Relaxed structures from a DFT study of these cases, among others:
- the reaction Hf* + 4 F* → HfF4(g) at the added Hf atom (originally bonded to 6 F) on HfF4(100) with one added HfF4 unit
- the etch reaction HfF4(s) + 4 HCl(g) → HfCl4(g) + 4 HF(g) of bulk HfF4 (C2/c)
- the reaction HfCl3* + F* + SiCl4(g) → HfCl4* + SiFCl3(g) at the added Hf atom (originally bonded to 6 F) on HfF4(100) with one added HfF4 unit
- the reaction Hf* + 4 F* + 4 SiCl4(g) → HfCl4(g) + 4 SiFCl3(g) at the added Hf atom (originally bonded to 6 F) on HfF4(100) with one added HfF4 unit
- the added Hf atom (originally bonded to 6 F) carrying 3 Cl (the surface has 3 F fewer) on HfF4(100) with one added HfF4 unit
- the reaction HfCl4* → HfCl4(g) at the added Hf atom (originally bonded to 6 F) on HfF4(100) with one added HfF4 unit
- the reaction HfCl3* + F* + HCl(g) → HfCl4* + HF(g) at the added Hf atom (originally bonded to 6 F) on HfF4(100) with one added HfF4 unit
- the added Hf atom (originally bonded to 6 F) carrying 4 Cl (the surface has 4 F fewer) on HfF4(100) with one added HfF4 unit

They can include metastable forms and reference structures, such as a clean host or a free molecule. Learned potentials proposed many of the starting structures, and made any amorphous part.

A slab (Cl4F128Hf33), relaxed in r2SCAN+rVV10 with the first 54 atoms held:
165
Lattice="12.5099 0 0 -3.1301 12.1119 0 0 0 35" pbc="T T F"
F 6.862 3.337 6
F -0.847 4.198 6.009
F -0.958 9.393 6
F 3.844 10.254 6.009
F 12.185 1.041 6.611
F 3.534 3.062 6.595
F 4.365 7.097 6.611
F 8.224 9.118 6.595
F 9.27 5.714 6.898
F 1.45 11.769 6.898
F 7.005 0.626 7.086
F -0.815 6.682 7.086
F 9.272 3.13 7.294
F 1.452 9.186 7.294
Hf 7.364 2.529 7.61
Hf 10.753 4.718 7.566
Hf -0.456 8.585 7.61
Hf 2.933 10.774 7.566
F 1.586 2.205 8.095
F 6.276 8.261 8.095
F 4.196 5.037 8.199
F 8.885 11.093 8.199
F 5.468 2.561 8.308
F 10.158 8.617 8.308
F 11.482 2.902 8.389
F 3.661 8.958 8.389
Hf -0.117 1.059 8.47
Hf 3.429 3.119 8.461
Hf 4.573 7.115 8.47
Hf 8.118 9.175 8.461
F 7.421 4.031 8.985
F -0.319 5.206 9.028
F -0.399 10.087 8.985
F 4.371 11.262 9.028
F 1.973 4.347 9.243
F 6.662 10.404 9.243
F 10.512 0.708 9.254
F 3.602 1.217 9.28
F 8.157 1.512 9.276
F 6.129 6.044 9.302
F 2.691 6.764 9.254
F 8.292 7.274 9.28
F 0.337 7.568 9.277
F -1.691 12.1 9.302
F 9.638 5.04 9.384
F 1.818 11.096 9.384
F 0.243 1.979 10.409
F 4.248 3.604 10.396
Hf 7.881 5.522 10.368
Hf 1.084 5.927 10.354
F 4.932 8.034 10.409
F 8.938 9.661 10.396
Hf 0.06 11.578 10.368
Hf 5.774 11.983 10.354
F 7.145 0.293 11.394
F 6.289 4.594 11.411
F 2.78 5.4 11.41
F -0.66 6.401 11.427
F 0.873 9.931 11.398
F -1.524 10.649 11.421
F 7.467 11.45 11.411
F 4.639 0.368 11.544
F 2.284 0.926 11.515
F 9.456 1.508 11.512
F 8.67 3.927 11.469
F 0.605 4.209 11.455
F 9.359 6.456 11.504
F 6.977 6.974 11.519
F 1.605 7.555 11.538
F 5.3 10.255 11.453
F -0.007 0.396 12.334
Hf 0.916 2.27 12.337
Hf 4.384 4.425 12.305
F 4.698 6.438 12.339
Hf 5.604 8.326 12.337
Hf 9.073 10.483 12.309
F 2.78 3.087 12.364
F 7.478 9.129 12.361
F 5.159 2.568 12.718
F 11.428 2.581 12.703
F 3.602 8.613 12.736
F 9.859 8.63 12.774
F 7.554 2.08 13.001
Hf 5.976 0.722 13.113
Hf 9.437 2.868 13.12
F 10.325 4.76 13.081
Hf 10.648 6.766 13.13
Hf 1.6 8.946 13.105
F 2.575 10.804 13.06
F -0.271 8.148 13.205
F 0.276 10.427 13.773
F 0.905 3.6 13.945
F 5.709 4.738 13.918
F -0.186 5.768 13.89
F 5.589 9.679 13.927
F -2.175 10.852 13.929
F 7.835 10.965 13.949
F 4.499 11.87 13.935
F 9.714 1.009 14.039
F 1.625 1.189 14.031
F 3.187 4.92 13.969
F 8.67 6.544 13.961
F 1.945 7.049 14.028
F 6.285 7.266 14.034
F 4.123 0.575 14.118
F 8.085 4.121 14.071
F 6.211 1.535 15.013
F 10.229 3.216 15.031
Hf 1.433 5.288 15.059
Hf 7.15 5.656 15.081
F -1.789 7.339 15.102
F 2.218 9.282 15.062
Hf 6.122 11.337 15.076
Hf -0.654 11.712 15.081
F -0.935 9.661 15.737
F 2.352 3.69 16.021
F 6.973 9.687 16.045
F 5.351 6.025 16.125
F 0.475 6.913 16.107
F 4.472 10.461 16.092
F -0.136 4.466 16.167
F 8.925 5.221 16.199
F 10.724 0.02 16.305
F 8.355 0.704 16.252
F 6.738 3.953 16.26
F 0.966 11.182 16.294
F -2.307 11.835 16.331
F 2.809 1.182 16.375
F 7.478 7.21 16.392
F 2.708 6.058 16.511
Hf 6.898 2.002 16.983
F 4.881 2.409 17.047
Hf 10.489 4.095 16.968
Hf -0.963 8.084 17.003
F 3.712 8.297 17.041
Hf 2.633 10.142 16.988
F 11.545 2.265 17.081
F 9.52 8.364 17.09
F 8.8 2.899 17.221
F 6.132 0.059 17.264
F 10.914 6.12 17.371
F 0.984 8.911 17.436
Hf 2.93 2.706 17.835
Hf 4.201 6.491 17.82
Hf 7.507 8.72 17.806
Hf 12.018 0.421 17.886
F 8.52 10.51 17.965
F 4.196 4.512 18.137
F 1.18 1.519 18.242
F -1.336 9.887 18.152
F 6.017 7.215 18.387
F 1.733 4.026 18.537
F 6.073 9.759 18.476
F 6.852 2.143 18.848
F 10.563 4.009 18.838
F 3.025 10.049 18.811
F 10.572 0.773 19.026
F -0.834 7.794 19.093
F 3.61 1.887 19.387
F 3.319 6.845 19.433
Cl 8.631 8.178 19.893
Hf -1.376 9.48 20.2
Cl -2.645 11.583 20.272
Cl 0.677 10.42 20.562
Cl -1.651 8.498 22.282

A slab (Cl4F128Hf33), relaxed in r2SCAN+rVV10 with the first 54 atoms held:
165
Lattice="12.5099 0 0 -3.1301 12.1119 0 0 0 35" pbc="T T F"
F 6.862 3.337 6
F -0.847 4.198 6.009
F -0.958 9.393 6
F 3.844 10.254 6.009
F 12.185 1.041 6.611
F 3.534 3.062 6.595
F 4.365 7.097 6.611
F 8.224 9.118 6.595
F 9.27 5.714 6.898
F 1.45 11.769 6.898
F 7.005 0.626 7.086
F -0.815 6.682 7.086
F 9.272 3.13 7.294
F 1.452 9.186 7.294
Hf 7.364 2.529 7.61
Hf 10.753 4.718 7.566
Hf -0.456 8.585 7.61
Hf 2.933 10.774 7.566
F 1.586 2.205 8.095
F 6.276 8.261 8.095
F 4.196 5.037 8.199
F 8.885 11.093 8.199
F 5.468 2.561 8.308
F 10.158 8.617 8.308
F 11.482 2.902 8.389
F 3.661 8.958 8.389
Hf -0.117 1.059 8.47
Hf 3.429 3.119 8.461
Hf 4.573 7.115 8.47
Hf 8.118 9.175 8.461
F 7.421 4.031 8.985
F -0.319 5.206 9.028
F -0.399 10.087 8.985
F 4.371 11.262 9.028
F 1.973 4.347 9.243
F 6.662 10.404 9.243
F 10.512 0.708 9.254
F 3.602 1.217 9.28
F 8.157 1.512 9.276
F 6.129 6.044 9.302
F 2.691 6.764 9.254
F 8.292 7.274 9.28
F 0.337 7.568 9.277
F -1.691 12.1 9.302
F 9.638 5.04 9.384
F 1.818 11.096 9.384
F 0.243 1.979 10.409
F 4.248 3.604 10.396
Hf 7.881 5.522 10.368
Hf 1.084 5.927 10.354
F 4.932 8.034 10.409
F 8.938 9.661 10.396
Hf 0.06 11.578 10.368
Hf 5.774 11.983 10.354
F 7.154 0.306 11.407
F 6.27 4.615 11.403
F 2.782 5.406 11.422
F -0.669 6.375 11.421
F 0.869 9.958 11.434
F -1.531 10.657 11.415
F 7.47 11.456 11.413
F 4.673 0.376 11.502
F 2.292 0.93 11.513
F 9.441 1.504 11.534
F 8.628 3.914 11.47
F 0.605 4.213 11.46
F 9.35 6.472 11.492
F 6.973 6.979 11.517
F 1.6 7.563 11.516
F 5.304 10.257 11.453
F 0.003 0.392 12.345
Hf 0.915 2.27 12.322
Hf 4.391 4.429 12.312
Hf 5.602 8.329 12.342
Hf 9.069 10.486 12.321
F 2.777 3.095 12.359
F 4.686 6.453 12.383
F 7.475 9.136 12.372
F 5.179 2.581 12.711
F 11.429 2.57 12.704
F 3.591 8.633 12.705
F 9.867 8.626 12.734
F 10.315 4.752 12.992
Hf 5.971 0.719 13.115
F 7.55 2.087 13.077
Hf 9.437 2.865 13.139
Hf 10.636 6.763 13.098
Hf 1.603 8.934 13.127
F 2.523 10.819 13.127
F -0.258 8.089 13.164
F 0.212 10.316 13.845
F 4.014 0.627 13.934
F 0.883 3.613 13.94
F 5.731 4.755 13.916
F 5.563 9.658 13.939
F -2.148 10.817 13.92
F 4.512 11.87 13.913
F 1.622 1.248 14.012
F 3.199 4.864 14.01
F -0.3 5.733 13.98
F 8.739 6.552 14.008
F 1.912 6.954 13.957
F 6.346 7.27 14.027
F 7.825 10.964 13.977
F 9.731 1.028 14.097
F 8.11 4.156 14.089
F 10.266 3.285 15.016
Hf 1.41 5.263 15.033
Hf -0.622 11.774 15.036
F 6.108 1.468 15.051
Hf 7.16 5.681 15.114
F -1.766 7.553 15.07
F 2.216 9.174 15.053
Hf 6.094 11.307 15.116
F 1.211 11.284 15.909
F 2.338 3.601 16.033
F 0.446 6.857 16.039
F -2.424 12.082 16.039
F 5.351 6.055 16.101
F 6.899 9.676 16.086
F -0.972 9.96 16.134
F 4.386 10.507 16.099
F 8.329 0.742 16.223
F 6.717 3.942 16.241
F 8.959 5.239 16.234
F -0.101 4.427 16.259
F 7.528 7.211 16.438
F 2.875 1.103 16.458
F 2.678 5.982 16.486
F 7.498 12.053 16.453
Hf -0.949 8.07 16.914
Hf 6.897 1.998 16.997
Hf 10.486 4.085 16.996
F 3.638 8.281 16.97
F 11.343 2.208 17.104
F 4.862 2.374 17.144
F 9.594 8.5 17.122
Hf 2.555 10.184 17.077
F 8.783 2.919 17.225
F 0.989 8.789 17.292
F 6.187 0.095 17.403
F -1.548 6.192 17.44
Hf 12.156 0.402 17.798
Hf 2.932 2.788 17.792
Hf 4.168 6.538 17.79
Hf 7.546 8.727 17.91
F 1.092 1.892 17.99
F 4.263 4.521 18.058
F 8.569 10.523 18.13
F 0.929 11.007 18.33
F 5.933 7.256 18.362
F -1.72 11.622 18.504
F 6.136 9.791 18.602
F 1.923 4.142 18.667
F 3.211 9.92 18.816
F 6.861 2.247 18.857
F 10.556 4.06 18.864
F 11.355 0.784 19.448
F 3.225 6.794 19.384
F 8.318 7.937 19.436
Cl -0.99 8.692 19.384
Cl 3.515 1.48 19.858
Hf -0.284 11.091 19.971
Cl 1.396 10.515 21.434
Cl -2 11.414 21.505

A slab (Cl4F128Hf33), relaxed in r2SCAN+rVV10 with the first 54 atoms held:
165
Lattice="12.5099 0 0 -3.1301 12.1119 0 0 0 35" pbc="T T F"
F 6.862 3.337 6
F -0.847 4.198 6.009
F -0.958 9.393 6
F 3.844 10.254 6.009
F 12.185 1.041 6.611
F 3.534 3.062 6.595
F 4.365 7.097 6.611
F 8.224 9.118 6.595
F 9.27 5.714 6.898
F 1.45 11.769 6.898
F 7.005 0.626 7.086
F -0.815 6.682 7.086
F 9.272 3.13 7.294
F 1.452 9.186 7.294
Hf 7.364 2.529 7.61
Hf 10.753 4.718 7.566
Hf -0.456 8.585 7.61
Hf 2.933 10.774 7.566
F 1.586 2.205 8.095
F 6.276 8.261 8.095
F 4.196 5.037 8.199
F 8.885 11.093 8.199
F 5.468 2.561 8.308
F 10.158 8.617 8.308
F 11.482 2.902 8.389
F 3.661 8.958 8.389
Hf -0.117 1.059 8.47
Hf 3.429 3.119 8.461
Hf 4.573 7.115 8.47
Hf 8.118 9.175 8.461
F 7.421 4.031 8.985
F -0.319 5.206 9.028
F -0.399 10.087 8.985
F 4.371 11.262 9.028
F 1.973 4.347 9.243
F 6.662 10.404 9.243
F 10.512 0.708 9.254
F 3.602 1.217 9.28
F 8.157 1.512 9.276
F 6.129 6.044 9.302
F 2.691 6.764 9.254
F 8.292 7.274 9.28
F 0.337 7.568 9.277
F -1.691 12.1 9.302
F 9.638 5.04 9.384
F 1.818 11.096 9.384
F 0.243 1.979 10.409
F 4.248 3.604 10.396
Hf 7.881 5.522 10.368
Hf 1.084 5.927 10.354
F 4.932 8.034 10.409
F 8.938 9.661 10.396
Hf 0.06 11.578 10.368
Hf 5.774 11.983 10.354
F 7.148 0.301 11.4
F 6.279 4.604 11.41
F 2.782 5.407 11.415
F -0.663 6.375 11.425
F -1.53 10.652 11.408
F 7.468 11.457 11.417
F 4.66 0.374 11.519
F 2.29 0.926 11.517
F 9.44 1.51 11.518
F 8.647 3.921 11.469
F 0.606 4.211 11.45
F 9.358 6.464 11.493
F 6.979 6.977 11.517
F 1.605 7.569 11.521
F 0.856 9.966 11.46
F 5.299 10.257 11.452
F 0.001 0.395 12.339
Hf 0.914 2.275 12.33
Hf 4.385 4.428 12.313
Hf 5.607 8.328 12.339
Hf 9.075 10.487 12.311
F 2.776 3.093 12.362
F 4.695 6.447 12.362
F 7.477 9.137 12.358
F 5.162 2.569 12.728
F 11.426 2.574 12.696
F 3.6 8.624 12.727
F 9.857 8.629 12.747
F 10.326 4.752 13.032
Hf 5.974 0.714 13.11
F 7.552 2.078 13.059
Hf 9.438 2.866 13.13
Hf 10.64 6.763 13.104
F -0.273 8.116 13.148
Hf 1.603 8.926 13.13
F 2.532 10.806 13.117
F 0.878 3.633 13.929
F 5.717 4.747 13.921
F 5.596 9.668 13.933
F -2.125 10.841 13.906
F 4.514 11.856 13.906
F 4.047 0.555 14.016
F 9.737 1.003 14.04
F 1.616 1.239 14.026
F 3.187 4.906 13.981
F -0.274 5.774 13.982
F 8.718 6.546 13.988
F 1.907 7.003 13.997
F 6.33 7.266 14.026
F 0.264 10.288 13.962
F 7.86 10.958 13.971
F 8.097 4.148 14.063
F 6.129 1.451 15.032
F 10.234 3.227 15.028
Hf 1.423 5.267 15.076
Hf 7.158 5.664 15.095
F -1.8 7.534 15.069
F 2.28 9.204 15.073
Hf 6.127 11.334 15.086
Hf -0.657 11.769 15.082
F 2.332 3.661 16.012
F 5.363 6.061 16.109
F 0.455 6.9 16.096
F 6.964 9.687 16.059
F -1.08 9.936 16.089
F 4.466 10.474 16.093
F 8.317 0.733 16.199
F 6.736 3.942 16.239
F -0.147 4.472 16.223
F 8.953 5.218 16.207
F 1.066 11.232 16.205
F -2.418 12.044 16.152
F 10.654 0.033 16.376
F 2.833 1.157 16.423
F 7.531 7.21 16.412
F 2.716 6.05 16.491
Hf -1.002 8.086 16.916
Hf 6.872 1.994 16.992
Hf 10.481 4.068 17.006
Hf 2.628 10.14 16.988
F 11.483 2.258 17.15
F 4.867 2.394 17.06
F 3.688 8.297 17.082
F 9.496 8.578 17.117
F 8.79 2.889 17.226
F 0.901 8.939 17.331
F 6.177 0.045 17.35
F 10.903 6.205 17.431
Hf 4.205 6.486 17.834
Hf 12.088 0.363 17.89
Hf 2.913 2.734 17.868
Hf 7.431 8.699 17.855
F 4.218 4.511 18.103
F 1.191 1.588 18.247
F 8.124 10.585 18.153
F 6.059 7.053 18.411
F 5.808 9.527 18.396
F 1.747 4.114 18.503
F -1.131 8.645 18.838
F 2.787 10.012 18.842
F -2.17 11.188 18.783
F 6.856 2.179 18.851
F 10.495 4.088 18.873
F 11.093 0.866 19.392
F 3.316 6.824 19.441
F 3.629 2.042 19.457
Cl 8.535 8.21 19.941
Hf -1.671 9.922 20.488
Cl 0.322 11.07 20.57
Cl 9.354 11.169 21.743
Cl -1.166 8.186 21.932

A slab (Cl4F128Hf33), relaxed in r2SCAN+rVV10 with the first 54 atoms held:
165
Lattice="12.5099 0 0 -3.1301 12.1119 0 0 0 35" pbc="T T F"
F 6.862 3.337 6
F -0.847 4.198 6.009
F -0.958 9.393 6
F 3.844 10.254 6.009
F 12.185 1.041 6.611
F 3.534 3.062 6.595
F 4.365 7.097 6.611
F 8.224 9.118 6.595
F 9.27 5.714 6.898
F 1.45 11.769 6.898
F 7.005 0.626 7.086
F -0.815 6.682 7.086
F 9.272 3.13 7.294
F 1.452 9.186 7.294
Hf 7.364 2.529 7.61
Hf 10.753 4.718 7.566
Hf -0.456 8.585 7.61
Hf 2.933 10.774 7.566
F 1.586 2.205 8.095
F 6.276 8.261 8.095
F 4.196 5.037 8.199
F 8.885 11.093 8.199
F 5.468 2.561 8.308
F 10.158 8.617 8.308
F 11.482 2.902 8.389
F 3.661 8.958 8.389
Hf -0.117 1.059 8.47
Hf 3.429 3.119 8.461
Hf 4.573 7.115 8.47
Hf 8.118 9.175 8.461
F 7.421 4.031 8.985
F -0.319 5.206 9.028
F -0.399 10.087 8.985
F 4.371 11.262 9.028
F 1.973 4.347 9.243
F 6.662 10.404 9.243
F 10.512 0.708 9.254
F 3.602 1.217 9.28
F 8.157 1.512 9.276
F 6.129 6.044 9.302
F 2.691 6.764 9.254
F 8.292 7.274 9.28
F 0.337 7.568 9.277
F -1.691 12.1 9.302
F 9.638 5.04 9.384
F 1.818 11.096 9.384
F 0.243 1.979 10.409
F 4.248 3.604 10.396
Hf 7.881 5.522 10.368
Hf 1.084 5.927 10.354
F 4.932 8.034 10.409
F 8.938 9.661 10.396
Hf 0.06 11.578 10.368
Hf 5.774 11.983 10.354
F 7.163 0.311 11.42
F 8.657 3.908 11.443
F 6.281 4.594 11.413
F 2.771 5.398 11.433
F -0.665 6.382 11.405
F 0.857 9.962 11.447
F 5.294 10.254 11.444
F -1.524 10.654 11.421
F 7.46 11.447 11.413
F 4.67 0.38 11.51
F 2.291 0.926 11.515
F 9.449 1.512 11.517
F 0.605 4.208 11.47
F 9.349 6.461 11.494
F 6.97 6.965 11.529
F 1.614 7.571 11.511
F -0.006 0.387 12.312
Hf 0.914 2.267 12.333
Hf 4.389 4.423 12.315
Hf 5.605 8.327 12.338
Hf 9.073 10.483 12.307
F 2.782 3.081 12.361
F 4.684 6.441 12.355
F 7.478 9.125 12.355
F 5.167 2.57 12.747
F 11.436 2.579 12.736
F 3.603 8.619 12.719
F 9.87 8.634 12.732
F 10.33 4.76 13.036
Hf 5.973 0.71 13.127
F 7.549 2.079 13.096
Hf 9.426 2.872 13.114
Hf 10.642 6.77 13.104
F -0.259 8.118 13.134
Hf 1.612 8.933 13.115
F 2.548 10.803 13.079
F 5.69 4.765 13.928
F -0.208 5.754 13.895
F 5.583 9.682 13.916
F 0.268 10.29 13.939
F -2.15 10.83 13.938
F 7.858 10.955 13.947
F 4.051 0.529 13.983
F 9.742 1.001 14.036
F 1.578 1.185 14.008
F 0.942 3.587 13.981
F 8.072 4.212 13.973
F 3.182 4.858 14.02
F 8.696 6.591 13.98
F 1.928 7.019 13.983
F 4.494 11.866 13.957
F 6.282 7.276 14.052
F 10.131 3.253 15.015
Hf 1.415 5.296 15.042
F -1.756 7.438 15.037
F 6.111 1.44 15.078
Hf 7.16 5.685 15.092
F 2.3 9.246 15.058
Hf 6.148 11.316 15.092
Hf -0.655 11.736 15.073
F 6.967 9.679 16.031
F -0.169 4.426 16.144
F 0.489 6.835 16.122
F -1.018 9.894 16.078
F 4.485 10.501 16.122
F 8.408 0.763 16.229
F 2.913 1.322 16.175
F 6.748 3.863 16.162
F 8.875 5.202 16.199
F 5.393 5.953 16.187
F 1.054 11.291 16.227
F 2.254 3.803 16.284
F -2.268 12 16.329
F 2.789 6.169 16.36
F 7.506 7.221 16.437
F 7.596 12.033 16.365
Hf 6.959 1.987 17.001
F 11.306 2.212 16.959
Hf 10.464 4.096 16.962
Hf -0.95 8.05 16.974
Hf 2.624 10.186 16.992
F 3.715 8.375 17.135
F 9.573 8.531 17.076
F 4.918 2.406 17.203
F 6.205 0.077 17.343
F 8.78 2.947 17.335
F 10.86 6.111 17.293
F 0.97 8.952 17.295
F 1.039 2.04 17.755
Hf 2.996 2.634 17.785
Hf 4.187 6.546 17.798
Hf 12.051 0.517 17.89
Hf 7.601 8.771 17.881
F 3.975 4.518 18.07
F 8.647 10.588 18.151
F 5.93 7.28 18.384
F 6.159 9.849 18.507
F 3.34 0.847 18.69
F 10.778 3.995 18.809
F -0.956 8.077 18.839
F 6.867 2.163 18.865
F 2.749 10.106 18.853
F 10.72 0.861 19.163
F 0.912 0.178 19.363
F 3.177 6.731 19.364
F 8.306 7.981 19.432
Cl 2.321 3.16 20.064
Hf 2.612 0.451 20.703
Cl -0.176 10.291 20.652
Cl 4.674 1.114 21.53
Cl 1.175 0.811 22.472

A slab (Cl4F128Hf33), relaxed in r2SCAN+rVV10 with the first 54 atoms held:
165
Lattice="12.5099 0 0 -3.1301 12.1119 0 0 0 35" pbc="T T F"
F 6.862 3.337 6
F -0.847 4.198 6.009
F -0.958 9.393 6
F 3.844 10.254 6.009
F 12.185 1.041 6.611
F 3.534 3.062 6.595
F 4.365 7.097 6.611
F 8.224 9.118 6.595
F 9.27 5.714 6.898
F 1.45 11.769 6.898
F 7.005 0.626 7.086
F -0.815 6.682 7.086
F 9.272 3.13 7.294
F 1.452 9.186 7.294
Hf 7.364 2.529 7.61
Hf 10.753 4.718 7.566
Hf -0.456 8.585 7.61
Hf 2.933 10.774 7.566
F 1.586 2.205 8.095
F 6.276 8.261 8.095
F 4.196 5.037 8.199
F 8.885 11.093 8.199
F 5.468 2.561 8.308
F 10.158 8.617 8.308
F 11.482 2.902 8.389
F 3.661 8.958 8.389
Hf -0.117 1.059 8.47
Hf 3.429 3.119 8.461
Hf 4.573 7.115 8.47
Hf 8.118 9.175 8.461
F 7.421 4.031 8.985
F -0.319 5.206 9.028
F -0.399 10.087 8.985
F 4.371 11.262 9.028
F 1.973 4.347 9.243
F 6.662 10.404 9.243
F 10.512 0.708 9.254
F 3.602 1.217 9.28
F 8.157 1.512 9.276
F 6.129 6.044 9.302
F 2.691 6.764 9.254
F 8.292 7.274 9.28
F 0.337 7.568 9.277
F -1.691 12.1 9.302
F 9.638 5.04 9.384
F 1.818 11.096 9.384
F 0.243 1.979 10.409
F 4.248 3.604 10.396
Hf 7.881 5.522 10.368
Hf 1.084 5.927 10.354
F 4.932 8.034 10.409
F 8.938 9.661 10.396
Hf 0.06 11.578 10.368
Hf 5.774 11.983 10.354
F 7.146 0.294 11.394
F 6.29 4.594 11.411
F 2.781 5.401 11.407
F -0.66 6.4 11.431
F 0.87 9.93 11.398
F -1.526 10.649 11.42
F 7.466 11.45 11.412
F 4.639 0.37 11.543
F 2.283 0.925 11.516
F 9.456 1.51 11.511
F 8.67 3.928 11.472
F 0.605 4.21 11.454
F 9.361 6.456 11.505
F 6.979 6.976 11.518
F 1.602 7.554 11.539
F 5.3 10.255 11.45
F -0.008 0.396 12.335
Hf 0.916 2.27 12.336
Hf 4.385 4.426 12.304
F 4.701 6.438 12.337
Hf 5.604 8.327 12.338
Hf 9.072 10.484 12.31
F 2.78 3.087 12.363
F 7.478 9.13 12.363
F 5.16 2.568 12.718
F 11.427 2.582 12.702
F 3.601 8.61 12.733
F 9.857 8.63 12.779
F 7.554 2.08 13
Hf 5.976 0.722 13.113
Hf 9.437 2.866 13.122
F 10.322 4.759 13.089
Hf 10.647 6.766 13.132
Hf 1.6 8.946 13.106
F 2.575 10.804 13.053
F -0.273 8.148 13.21
F 0.278 10.427 13.771
F 0.906 3.602 13.94
F 5.71 4.739 13.92
F -0.191 5.767 13.896
F 5.584 9.683 13.923
F -2.173 10.855 13.926
F 4.494 11.871 13.941
F 9.712 1.005 14.036
F 1.625 1.191 14.032
F 3.186 4.928 13.96
F 8.669 6.542 13.962
F 1.94 7.051 14.03
F 6.287 7.267 14.034
F 7.837 10.966 13.954
F 4.122 0.575 14.115
F 8.086 4.115 14.08
F 6.205 1.539 15.013
F 10.235 3.204 15.033
Hf 1.434 5.286 15.059
Hf 7.15 5.656 15.083
F -1.799 7.339 15.111
F 2.225 9.287 15.059
Hf 6.121 11.336 15.082
Hf -0.651 11.712 15.077
F -0.945 9.644 15.722
F 2.374 3.692 16.001
F 6.966 9.672 16.03
F 5.351 6.037 16.126
F 0.472 6.895 16.108
F 4.468 10.463 16.096
F 8.343 0.706 16.25
F -0.13 4.441 16.162
F 8.928 5.218 16.199
F 10.709 0.033 16.319
F 6.73 3.958 16.267
F 0.963 11.183 16.29
F -2.297 11.829 16.329
F 2.808 1.182 16.378
F 7.475 7.208 16.396
F 2.715 6.068 16.503
Hf 6.892 2.003 16.983
Hf 10.489 4.084 16.967
Hf -0.964 8.071 17
Hf 2.626 10.145 16.993
F 11.531 2.256 17.126
F 4.875 2.402 17.054
F 3.711 8.309 17.068
F 8.794 2.895 17.215
F 9.516 8.284 17.176
F 6.129 0.058 17.272
F -1.577 6.1 17.361
F 0.976 8.91 17.392
Hf 2.92 2.723 17.828
Hf 4.201 6.493 17.823
Hf 7.483 8.722 17.808
Hf 12.044 0.404 17.895
F 8.501 10.494 17.884
F 4.199 4.517 18.121
F -1.346 9.857 18.102
F 1.194 1.536 18.251
F 6.024 7.204 18.404
F 6.02 9.76 18.422
F 1.717 4.063 18.484
F 6.855 2.138 18.849
F 10.53 4.016 18.841
F 2.923 10.046 18.835
F 10.675 0.703 19.139
F 3.612 2.008 19.425
F 3.328 6.831 19.444
Cl -0.654 7.65 19.594
F -2.603 11.56 19.574
Cl 8.545 8.441 19.984
Hf -1.538 9.934 20.174
Cl 0.45 11.051 20.388
Cl -2.072 9.706 22.414
